Relaxed point defects in AlSbZnTe (Pca21)

Each is one defect in a periodic cell, named by the atoms that it adds and removes. Nearby atoms may have rearranged, and its site needn't be the most stable one. Unless it was free, the lattice is the bulk crystal's, which may come from another functional.

Zr in place of one Al atom (Al11Sb12Te12Zn12Zr, charge +1), loosely relaxed in r2SCAN+rVV10:
48
Lattice="-7.473 0 7.1123 0 -8.6238 7.1123 7.473 8.6238 7.1123" pbc="T T T"
Sb 0.645 1.054 2.664
Al -0.628 -1.107 3.554
Sb -4.223 1.108 6.148
Te -0.721 -5.134 6.193
Sb -0.619 -1.067 6.203
Sb 3.118 1.098 6.187
Te -0.589 3.268 6.238
Te 3.122 5.347 6.26
Al -3.092 -1.096 7.121
Al 0.636 1.077 7.1
Zn 4.351 3.162 7.142
Zn 0.679 -3.06 7.209
Sb 4.353 -1.108 9.734
Sb 0.633 1.079 9.745
Sb 4.367 7.489 9.746
Te -3.133 -5.339 9.808
Te -6.847 -3.275 9.812
Te 0.614 -3.282 9.835
Sb -3.096 -1.116 9.759
Te -3.124 3.274 9.827
Te 4.328 3.264 9.795
Te 0.607 5.326 9.79
Al -4.317 -7.581 10.603
Al 3.123 1.043 10.637
Zn 6.835 3.156 10.631
Zn -0.635 -5.476 10.7
Zn -4.353 -3.159 10.733
Zn 3.119 -3.158 10.722
Al -0.603 -1.07 10.658
Al -4.305 1.044 10.661
Zn -0.613 3.128 10.702
Zn 3.096 5.438 10.695
Sb -0.622 -1.1 13.306
Sb 3.109 1.092 13.289
Sb -0.681 7.387 13.26
Te -4.335 -3.266 13.381
Te -0.609 3.235 13.362
Te 3.103 5.371 13.354
Zr -6.905 -7.479 14.076
Zn 0.622 -3.16 14.247
Al 4.314 -1.067 14.214
Al -3.107 -1.048 14.199
Al 0.623 1.042 14.214
Zn -3.068 -5.415 14.296
Zn 4.258 3.18 14.28
Zn 0.633 5.384 14.28
Sb 0.636 1.073 16.878
Al -0.625 -1.109 17.712

Zr in place of one Al atom (Al11Sb12Te12Zn12Zr, charge -1, atomic moments summing to 1.1 μB), loosely relaxed in r2SCAN+rVV10:
48
Lattice="-7.473 0 7.1123 0 -8.6238 7.1123 7.473 8.6238 7.1123" pbc="T T T"
Sb 0.631 1.054 2.497
Al -0.585 -1.045 3.525
Te -0.794 -4.987 6.187
Sb -0.568 -1.03 6.191
Sb -4.178 1.104 6.181
Sb 3.117 1.107 6.155
Te -0.556 3.305 6.207
Te 3.099 5.336 6.245
Al -3.049 -1.072 7.105
Al 0.641 1.119 7.09
Zn 4.348 3.161 7.143
Zn 0.697 -3.026 7.2
Sb 4.334 -1.112 9.719
Sb 4.379 7.465 9.74
Te -3.139 -5.355 9.814
Te -6.846 -3.274 9.806
Te 0.589 -3.279 9.833
Sb -3.099 -1.11 9.761
Sb 0.629 1.079 9.75
Te 4.33 3.24 9.801
Te -3.123 3.261 9.835
Te 0.608 5.291 9.78
Al -4.409 1.039 10.612
Al -4.277 -7.615 10.687
Zn -0.598 -5.565 10.652
Zn -4.351 -3.17 10.726
Zn 3.096 -3.176 10.696
Al -0.614 -1.069 10.68
Al 3.114 1.03 10.676
Zn -0.624 3.114 10.743
Zn 6.843 3.171 10.729
Zn 3.102 5.427 10.716
Sb -0.717 7.36 13.242
Sb -0.627 -1.09 13.338
Sb 3.109 1.081 13.336
Te -4.306 -3.294 13.385
Te -0.594 3.214 13.408
Te 3.085 5.397 13.372
Zr -6.941 -7.423 13.852
Zn 0.624 -3.165 14.248
Al 4.342 -1.105 14.207
Al -3.136 -1.044 14.186
Zn -3.007 -5.456 14.295
Al 0.627 1.033 14.3
Zn 4.272 3.203 14.292
Zn 0.606 5.435 14.28
Sb 0.642 1.045 16.98
Al -0.653 -1.162 17.758

Zr in place of one Al atom (Al11Sb12Te12Zn12Zr, charge -3), loosely relaxed in r2SCAN+rVV10:
48
Lattice="-7.473 0 7.1123 0 -8.6238 7.1123 7.473 8.6238 7.1123" pbc="T T T"
Sb 0.743 1.067 2.407
Al -0.52 -0.971 3.614
Sb -3.43 1.177 5.943
Sb 3.117 1.072 6.247
Te -0.532 -5.291 6.264
Sb -0.828 -1.08 6.256
Te -0.559 3.273 6.256
Te 3.214 5.342 6.273
Zn 0.704 -2.977 7.016
Al 0.581 1.01 7.015
Zn 4.349 3.12 7.182
Al -4.456 -0.94 7.463
Sb 0.659 1.077 9.702
Sb 4.432 7.537 9.717
Te -3.064 -5.363 9.769
Te 0.64 -3.279 9.757
Te -6.834 -3.248 9.814
Sb -3.1 -1.096 9.764
Sb 4.37 -1.129 9.759
Te 4.347 3.274 9.84
Te 0.631 5.339 9.789
Te -3.104 3.246 9.852
Al -4.331 -7.57 10.625
Al -0.575 -1.088 10.607
Zn -0.451 -5.581 10.725
Zn -4.3 -3.187 10.739
Zn 3.117 -3.214 10.731
Al -4.353 1.036 10.728
Al 3.129 1.033 10.656
Zn -0.578 3.12 10.708
Zn 3.133 5.521 10.71
Zn 6.876 3.213 10.759
Sb -0.559 -1.141 13.293
Sb 3.175 1.086 13.312
Sb -0.567 7.474 13.342
Te -4.212 -3.271 13.386
Te -0.599 3.157 13.396
Te 3.159 5.309 13.354
Zr -6.159 -7.555 13.708
Zn 0.688 -3.249 14.2
Al -3.062 -1.056 14.208
Al 4.434 -1.077 14.192
Al 0.684 0.992 14.24
Zn 4.456 3.165 14.239
Zn 0.641 5.36 14.229
Zn -4.687 -5.582 14.775
Sb 0.597 1.064 16.918
Al -0.631 -1.138 17.826

Zr in place of one Al atom (Al11Sb12Te12Zn12Zr, charge -2, atomic moments summing to 0.6 μB), loosely relaxed in r2SCAN+rVV10:
48
Lattice="-7.473 0 7.1123 0 -8.6238 7.1123 7.473 8.6238 7.1123" pbc="T T T"
Sb 0.76 1.089 2.391
Al -0.527 -0.965 3.561
Sb -3.351 1.152 5.957
Sb -0.871 -1.046 6.212
Sb 3.098 1.065 6.249
Te -0.541 -5.345 6.26
Te -0.551 3.304 6.252
Te 3.219 5.341 6.28
Al 0.564 1.038 7.022
Zn 0.586 -3.031 7.064
Zn 4.334 3.113 7.193
Al -4.4 -0.984 7.457
Sb 0.657 1.077 9.701
Sb 4.424 7.525 9.719
Te -3.052 -5.347 9.776
Te 0.639 -3.262 9.777
Te -6.833 -3.248 9.804
Sb -3.091 -1.1 9.777
Sb 4.388 -1.12 9.78
Te 4.349 3.273 9.845
Te 0.626 5.342 9.801
Te -3.126 3.251 9.851
Al -4.295 -7.557 10.611
Al -0.575 -1.072 10.63
Zn -0.452 -5.565 10.722
Zn -4.314 -3.183 10.734
Zn 3.128 -3.196 10.744
Al -4.348 1.031 10.731
Al 3.127 1.036 10.659
Zn -0.582 3.117 10.687
Zn 6.878 3.217 10.744
Zn 3.124 5.502 10.714
Sb -0.575 -1.141 13.31
Sb 3.154 1.082 13.313
Te -4.309 -3.208 13.382
Te -0.628 3.143 13.376
Te 3.141 5.273 13.358
Sb -0.562 7.466 13.366
Zr -6.126 -7.589 13.696
Zn 0.704 -3.223 14.217
Al 4.422 -1.069 14.189
Al -3.067 -1.045 14.234
Al 0.669 0.995 14.247
Zn 4.448 3.138 14.248
Zn 0.615 5.317 14.215
Zn -4.508 -5.558 14.668
Sb 0.621 1.075 16.936
Al -0.61 -1.126 17.844

Zr in place of one Al atom (Al11Sb12Te12Zn12Zr, atomic moments summing to 0.6 μB), loosely relaxed in r2SCAN+rVV10:
48
Lattice="-7.473 0 7.1123 0 -8.6238 7.1123 7.473 8.6238 7.1123" pbc="T T T"
Sb 0.651 1.046 2.411
Al -0.588 -1.031 3.495
Sb 3.109 1.104 6.143
Te -0.786 -4.998 6.225
Sb -0.6 -1.016 6.162
Sb -4.233 1.119 6.19
Te -0.568 3.274 6.181
Te 3.093 5.327 6.262
Al -3.066 -1.065 7.112
Al 0.641 1.106 7.094
Zn 4.346 3.148 7.146
Zn 0.691 -2.992 7.203
Sb 4.365 -1.09 9.746
Sb 0.635 1.086 9.747
Te -3.116 -5.327 9.819
Te -6.843 -3.276 9.842
Te 0.619 -3.261 9.832
Sb -3.085 -1.107 9.76
Te 4.342 3.249 9.809
Te -3.111 3.275 9.83
Te 0.613 5.313 9.799
Sb 4.375 7.475 9.75
Zn -0.571 -5.558 10.613
Al -4.387 1.045 10.591
Al -4.243 -7.583 10.676
Zn -4.339 -3.153 10.741
Zn 3.127 -3.156 10.715
Al -0.601 -1.06 10.679
Al 3.114 1.044 10.671
Zn -0.611 3.121 10.737
Zn 6.837 3.171 10.73
Zn 3.109 5.428 10.713
Sb -0.627 -1.099 13.336
Sb 3.1 1.092 13.331
Sb -0.756 7.23 13.286
Te -4.317 -3.269 13.397
Te -0.6 3.186 13.406
Te 3.097 5.392 13.37
Zr -7.033 -7.493 13.741
Al 4.284 -1.094 14.229
Al -3.124 -1.029 14.203
Zn -3.029 -5.44 14.286
Zn 0.606 -3.178 14.254
Al 0.621 1.017 14.3
Zn 4.242 3.202 14.307
Zn 0.643 5.336 14.322
Sb 0.668 1.071 16.994
Al -0.622 -1.133 17.777

Zr in place of one Al atom (Al11Sb12Te12Zn12Zr, charge +1), loosely relaxed in HSE06:
48
Lattice="-7.473 0 7.1123 0 -8.6238 7.1123 7.473 8.6238 7.1123" pbc="T T T"
Sb 0.654 1.048 2.634
Al -0.634 -1.081 3.544
Sb -4.262 1.1 6.148
Te -0.698 -5.185 6.214
Sb -0.635 -1.072 6.188
Sb 3.105 1.084 6.175
Te -0.577 3.261 6.246
Te 3.129 5.357 6.272
Al -3.092 -1.072 7.122
Al 0.632 1.058 7.089
Zn 4.351 3.145 7.137
Zn 0.671 -3.062 7.207
Sb 4.361 -1.097 9.729
Sb 0.641 1.072 9.728
Sb 4.375 7.513 9.734
Te -3.136 -5.362 9.807
Te -6.859 -3.255 9.825
Te 0.607 -3.262 9.845
Sb -3.092 -1.108 9.754
Te -3.136 3.254 9.831
Te 4.324 3.252 9.806
Te 0.598 5.343 9.811
Al -4.329 -7.591 10.609
Al 3.116 1.03 10.638
Zn 6.845 3.148 10.637
Zn -0.624 -5.48 10.695
Zn -4.344 -3.159 10.733
Zn 3.133 -3.155 10.726
Al -0.61 -1.052 10.654
Al -4.32 1.029 10.654
Zn -0.612 3.121 10.708
Zn 3.112 5.456 10.698
Sb -0.635 -1.094 13.295
Sb 3.097 1.069 13.283
Sb -0.677 7.425 13.257
Te -4.323 -3.253 13.392
Te -0.591 3.228 13.379
Te 3.119 5.39 13.363
Zr -6.903 -7.489 14.089
Al 4.327 -1.06 14.21
Al -3.104 -1.033 14.2
Al 0.624 1.024 14.214
Zn -3.069 -5.423 14.293
Zn 0.614 -3.149 14.256
Zn 4.25 3.164 14.266
Zn 0.633 5.406 14.28
Sb 0.645 1.059 16.869
Al -0.631 -1.092 17.716

Zr in place of one Al atom (Al11Sb12Te12Zn12Zr, atomic moments summing to 0.6 μB), relaxed in HSE06:
48
Lattice="-7.473 0 7.1123 0 -8.6238 7.1123 7.473 8.6238 7.1123" pbc="T T T"
Sb 0.66 1.055 2.495
Al -0.6 -1.025 3.513
Sb 3.097 1.076 6.147
Te -0.751 -5.048 6.205
Sb -0.618 -1.029 6.168
Sb -4.268 1.119 6.172
Te -0.562 3.272 6.217
Te 3.102 5.339 6.271
Al -3.078 -1.032 7.11
Al 0.634 1.083 7.087
Zn 4.336 3.124 7.132
Zn 0.692 -2.999 7.209
Sb 4.367 -1.084 9.73
Sb 0.64 1.074 9.732
Sb 4.388 7.502 9.734
Te -3.12 -5.356 9.802
Te -6.851 -3.253 9.842
Te 0.617 -3.243 9.85
Sb -3.081 -1.1 9.752
Te -3.128 3.249 9.837
Te 4.318 3.244 9.808
Te 0.607 5.328 9.818
Al -4.378 1.022 10.613
Al -4.27 -7.594 10.665
Zn -0.575 -5.528 10.651
Zn -4.327 -3.16 10.734
Zn 3.147 -3.155 10.72
Al -0.607 -1.048 10.674
Al 3.109 1.029 10.661
Zn -0.617 3.112 10.732
Zn 6.837 3.158 10.684
Zn 3.129 5.46 10.723
Sb -0.633 -1.091 13.323
Sb 3.093 1.061 13.31
Sb -0.739 7.288 13.252
Te -4.304 -3.259 13.4
Te -0.591 3.187 13.409
Te 3.112 5.41 13.382
Zr -7.017 -7.497 13.873
Al 4.313 -1.091 14.214
Al -3.116 -1.027 14.199
Zn -3.037 -5.45 14.291
Zn 0.6 -3.166 14.265
Al 0.626 1.009 14.281
Zn 4.246 3.177 14.267
Zn 0.633 5.373 14.307
Sb 0.668 1.052 16.95
Al -0.63 -1.117 17.749

Zr in place of one Al atom (Al11Sb12Te12Zn12Zr, charge -1, atomic moments summing to 1.1 μB), loosely relaxed in HSE06:
48
Lattice="-7.473 0 7.1123 0 -8.6238 7.1123 7.473 8.6238 7.1123" pbc="T T T"
Sb 0.64 1.051 2.518
Al -0.591 -1.028 3.535
Te -0.778 -5.022 6.177
Sb -0.59 -1.045 6.189
Sb -4.212 1.098 6.168
Sb 3.105 1.086 6.16
Te -0.544 3.287 6.23
Te 3.109 5.339 6.263
Al -3.054 -1.046 7.107
Al 0.638 1.087 7.089
Zn 4.348 3.137 7.138
Zn 0.685 -3.039 7.199
Sb 4.343 -1.1 9.713
Sb 0.641 1.068 9.737
Sb 4.396 7.493 9.727
Te -3.136 -5.371 9.805
Te -6.86 -3.256 9.826
Te 0.591 -3.257 9.849
Sb -3.095 -1.099 9.756
Te -3.138 3.243 9.84
Te 4.31 3.233 9.808
Te 0.602 5.319 9.804
Al -4.41 1.022 10.628
Al -4.285 -7.62 10.675
Zn -0.591 -5.555 10.669
Zn -4.339 -3.169 10.723
Zn 3.119 -3.165 10.71
Al -0.62 -1.051 10.672
Al 3.109 1.017 10.671
Zn -0.621 3.108 10.735
Zn 6.841 3.154 10.701
Zn 3.123 5.458 10.72
Sb -0.722 7.371 13.231
Sb -0.635 -1.08 13.323
Sb 3.097 1.058 13.32
Te -4.298 -3.274 13.392
Te -0.579 3.209 13.409
Te 3.108 5.413 13.38
Zr -6.957 -7.427 13.888
Al 4.347 -1.097 14.201
Al -3.126 -1.035 14.19
Zn -3.02 -5.467 14.286
Zn 0.615 -3.153 14.259
Al 0.632 1.021 14.288
Zn 4.269 3.184 14.264
Zn 0.608 5.448 14.281
Sb 0.654 1.034 16.954
Al -0.658 -1.132 17.751

Zr in place of one Al atom (Al11Sb12Te12Zn12Zr, charge -2, atomic moments summing to 0.5 μB), relaxed in HSE06:
48
Lattice="-7.473 0 7.1123 0 -8.6238 7.1123 7.473 8.6238 7.1123" pbc="T T T"
Sb 0.727 1.051 2.465
Al -0.547 -0.98 3.625
Sb -3.431 1.173 5.903
Te -0.493 -5.412 6.27
Sb -0.925 -1.061 6.255
Sb 3.085 1.06 6.265
Te -0.581 3.27 6.283
Te 3.215 5.368 6.29
Zn 0.562 -3.034 7.034
Al 0.545 1.001 7.012
Zn 4.338 3.118 7.172
Al -4.293 -1.005 7.489
Sb 0.649 1.061 9.686
Sb 4.443 7.551 9.705
Te -3.071 -5.361 9.761
Te 0.621 -3.274 9.781
Te -6.858 -3.235 9.814
Sb -3.073 -1.09 9.825
Sb 4.389 -1.111 9.763
Te 4.337 3.261 9.845
Te 0.626 5.355 9.795
Te -3.156 3.23 9.909
Al -4.328 -7.565 10.554
Al -0.561 -1.081 10.634
Al 3.112 1.024 10.64
Zn -0.495 -5.579 10.746
Zn -4.323 -3.186 10.724
Zn 3.121 -3.175 10.746
Zn -0.574 3.12 10.681
Zn 6.873 3.163 10.729
Zn 3.147 5.526 10.713
Al -4.384 1.002 10.758
Sb -0.574 -1.128 13.296
Sb 3.143 1.066 13.285
Sb -0.566 7.519 13.319
Te -4.309 -3.163 13.38
Te -0.607 3.171 13.378
Te 3.167 5.279 13.365
Zr -6.094 -7.625 13.842
Zn 0.68 -3.233 14.207
Al -3.048 -1.016 14.233
Al 4.439 -1.048 14.179
Al 0.664 1.002 14.213
Zn 4.475 3.112 14.216
Zn 0.634 5.404 14.225
Zn -4.318 -5.476 14.616
Sb 0.615 1.049 16.87
Al -0.614 -1.114 17.81

Zr in place of one Al atom (Al11Sb12Te12Zn12Zr, charge -3), relaxed in HSE06:
48
Lattice="-7.473 0 7.1123 0 -8.6238 7.1123 7.473 8.6238 7.1123" pbc="T T T"
Sb 0.733 1.058 2.388
Al -0.51 -0.944 3.629
Sb -3.472 1.18 5.93
Sb 3.119 1.063 6.245
Te -0.518 -5.339 6.265
Sb -0.854 -1.063 6.254
Te -0.576 3.251 6.261
Te 3.218 5.361 6.289
Zn 0.673 -2.981 6.99
Al 0.583 1 6.996
Zn 4.353 3.114 7.18
Al -4.414 -0.937 7.471
Sb 4.392 -1.11 9.745
Sb 0.667 1.058 9.678
Sb 4.463 7.548 9.713
Te -3.079 -5.377 9.778
Te 0.639 -3.282 9.753
Te -6.848 -3.222 9.817
Sb -3.087 -1.084 9.779
Te 0.618 5.359 9.798
Te -3.124 3.225 9.895
Te 4.332 3.26 9.851
Al -4.329 -7.592 10.61
Al -0.569 -1.087 10.606
Zn -0.46 -5.6 10.722
Zn -4.301 -3.177 10.74
Zn 3.135 -3.193 10.737
Al -4.388 1.013 10.73
Al 3.119 1.015 10.658
Zn -0.571 3.108 10.698
Zn 6.88 3.199 10.745
Zn 3.14 5.539 10.713
Sb -0.567 -1.138 13.287
Sb 3.165 1.071 13.31
Sb -0.557 7.511 13.339
Te -4.215 -3.255 13.394
Te -0.582 3.158 13.398
Te 3.17 5.318 13.363
Zr -6.147 -7.569 13.736
Zn 0.673 -3.255 14.2
Al 4.457 -1.061 14.191
Al -3.056 -1.048 14.203
Al 0.682 0.981 14.234
Zn 4.461 3.153 14.237
Zn 0.642 5.389 14.228
Zn -4.691 -5.567 14.787
Sb 0.613 1.047 16.902
Al -0.628 -1.116 17.834
